Relaxed structures: I4/mcm BaTe2(101) on P21/c TaON(11-1)

1 cell of BaTe2(101) on 1 of TaON(11-1), with [1-1-1] along [101]; the film is strained by +4.5% and −4.0% in the plane and +0.6% along its normal. The learned potential PET-MAD placed the film on the substrate, for up to three pairs of terminations. DFT then relaxed up to 6 Å on each side of the interface, with the rest of the substrate held and the rest of the film rigid, and the same atoms of each slab alone.

The interface (8 Ba, 24 N, 24 O, 24 Ta and 16 Te atoms), relaxed in r2SCAN+rVV10:
96
Lattice="6.5438 0 0 3.1038 6.3443 0 0 0 53.76" pbc="T T F"
O 4.089 2.143 6.903
N 1.186 1.317 7.201
N 5.754 4.385 7.245
O 5.665 0.135 7.66
Ta 5.869 2.36 7.67
Ta 4.271 5.789 7.913
O 2.901 4.214 7.952
Ta 2.66 2.187 8.248
Ta 7.475 5.063 8.217
N 3.007 0.143 8.683
N 7.354 3.153 8.92
O 4.774 2.341 9.268
O 3.967 6.031 9.844
N 7.826 5.365 10.233
N 2.562 2.02 10.418
Ta 5.969 6.264 10.723
O 5.7 4.272 10.934
Ta 7.719 3.397 10.964
Ta 4.399 2.723 11.191
O 6.407 1.862 11.276
Ta 9.214 6.247 11.463
N 3.019 4.136 11.719
N 4.255 0.787 11.947
O 1.554 0.071 12.278
O 7.421 3.72 12.95
N 4.733 3.007 13.284
N 9.066 6.002 13.515
Ta 2.867 3.895 13.772
Ta 4.587 1.079 14.046
O 2.597 1.918 14.003
Ta 1.284 0.357 14.248
O 6.378 5.863 14.29
Ta 6.108 3.886 14.521
N 6.453 1.779 14.778
N 4.242 4.774 15.009
O 8.098 4.061 15.343
O 4.317 1.366 16.015
N 1.629 0.652 16.349
N 5.963 3.648 16.58
Ta 6.307 1.541 16.837
Ta 4.587 5.069 17.11
O 9.141 5.908 17.068
Ta 7.828 4.348 17.312
O 3.274 3.509 17.355
Ta 3.004 1.532 17.586
N 6.453 5.769 17.843
N 7.683 2.42 18.074
O 4.994 1.707 18.408
O 4.317 5.356 19.08
N 8.166 4.649 19.415
N 2.856 1.288 19.643
Ta 6.302 5.533 19.9
O 6.02 3.565 20.106
Ta 1.472 2.712 20.168
O 6.711 1.158 20.41
Ta 4.712 2.019 20.382
Ta 3.018 5.516 20.648
N 3.317 3.41 20.916
N 4.599 0.071 21.125
O 4.989 5.71 21.498
O 7.687 3.007 22.127
N 5.074 2.29 22.448
N 2.864 5.279 22.695
Ta 3.182 3.202 23.021
Ta 4.9 0.338 23.137
O 2.941 1.188 23.214
O 6.727 5.175 23.505
Ta 4.713 5.96 23.482
Ta 6.483 3.045 23.724
N 6.605 1.02 24.141
N 4.62 4.063 24.203
O 1.832 3.275 24.478
Te 2.907 0.224 26.215
Ba 2.925 4.578 26.459
Te 6.242 3.68 27.373
Te 6.344 1.137 28.878
Ba 3.064 0.11 29.584
Te 3.826 3.761 30.003
Te 8.486 4.841 31.762
Ba 6.077 2.168 32.303
Te 2.762 1.108 32.992
Te 5.848 5.099 34.484
Ba 2.534 4.043 35.172
Te 6.671 1.377 35.715
Te 4.686 2.342 37.405
Ba 5.382 6.014 37.947
Te 8.61 4.954 38.636
Te 2.049 2.601 40.127
Ba 5.278 1.545 40.816
Te 5.975 5.223 41.358
Te 4.028 6.291 43.072
Ba 8.171 3.543 43.641
Te 4.872 2.488 44.111
Te 4.905 0.057 45.861
Ba 4.779 5.041 46.408
Te 8.08 3.733 47.137

The strained slab of I4/mcm BaTe2(101) alone (8 Ba and 16 Te atoms), relaxed in r2SCAN+rVV10:
24
Lattice="6.5438 0 0 3.1038 6.3443 0 0 0 34.56" pbc="T T F"
Te 6.203 6.273 6.779
Ba 2.991 4.91 7.402
Te 6.31 3.526 7.869
Te 6.403 1.133 9.716
Ba 3.118 0.069 10.24
Te 3.805 3.731 10.719
Te 8.42 4.742 12.483
Ba 6.011 2.069 13.025
Te 2.696 1.009 13.714
Te 5.782 5.001 15.205
Ba 2.468 3.945 15.894
Te 6.605 1.278 16.436
Te 4.621 2.244 18.127
Ba 5.316 5.915 18.668
Te 8.545 4.855 19.358
Te 1.983 2.502 20.849
Ba 5.212 1.446 21.538
Te 5.909 5.124 22.08
Te 3.963 6.193 23.794
Ba 8.106 3.445 24.362
Te 4.807 2.39 24.833
Te 7.943 6.303 26.583
Ba 4.714 4.942 27.13
Te 8.015 3.635 27.859
